Relaxed point defects in YTiGe (I4/mmm)

Each is one defect in a periodic cell, named by the atoms that it adds and removes. Nearby atoms may have rearranged, and its site needn't be the most stable one. Unless it was free, the lattice is the bulk crystal's, which may come from another functional.

One interstitial N atom (Ge18NTi18Y18, net moment 31.3 μB), relaxed in r2SCAN with the lattice free:
55
Lattice="-6.0934 -6.0933 7.7047 6.0933 -6.0933 7.7047 -24.3734 0 15.4094" pbc="T T T"
Y -2.028 -2.032 2.594
Ge -6.087 -2.032 5.821
Ti -4.042 -6.076 7.706
Ti -0.015 -6.076 7.706
Ti 4.065 -6.073 7.706
Ti -2.028 -4.056 7.706
Ti -6.073 -4.046 7.706
Ti -8.122 -2.032 7.706
Ge -6.066 -6.069 9.589
Ge -2.028 -6.09 9.591
Ge 2.009 -6.069 9.589
Ge -10.157 -2.032 9.591
Y -4.06 -8.125 10.39
Y 0.003 -8.125 10.39
Y -12.192 -4.055 10.408
Y -8.122 -4.063 10.39
Y -10.145 -6.102 12.709
Y -6.099 -6.102 12.709
Y -2.028 -6.093 12.727
Y -14.215 -2.032 12.817
Ge -8.122 -8.125 13.515
Ge -4.064 -8.125 13.526
Ge -16.271 -4.088 13.528
Ge -12.159 -4.088 13.528
Ti -4.077 -10.139 15.411
Ti -10.146 -8.125 15.411
Ti -6.097 -8.125 15.411
Ti -16.264 -6.111 15.411
Ti -12.166 -6.111 15.411
Ti -8.122 -6.1 15.411
Ti -18.295 -4.08 15.411
Ti -14.215 -4.084 15.411
Ti -20.308 -2.032 15.411
Ge -12.18 -8.125 17.296
Ge -8.122 -8.125 17.306
Ge -20.308 -4.067 17.296
Ge -16.271 -4.088 17.293
Y -10.145 -10.148 18.113
Y -22.332 -6.102 18.113
Y -18.285 -6.102 18.113
Y -14.215 -6.093 18.095
Y -16.247 -8.125 20.431
Y -12.184 -8.125 20.431
Y -24.379 -4.055 20.414
Y -20.308 -4.063 20.431
Ge -14.215 -10.16 21.23
Ge -26.402 -6.09 21.23
Ge -22.365 -6.069 21.233
Ge -18.252 -6.069 21.233
Ti -16.229 -10.174 23.115
Ti -22.36 -8.125 23.115
N -20.308 -8.125 23.115
Ti -18.256 -8.125 23.115
Ge -18.252 -10.181 24.998
Y -22.332 -10.148 28.118
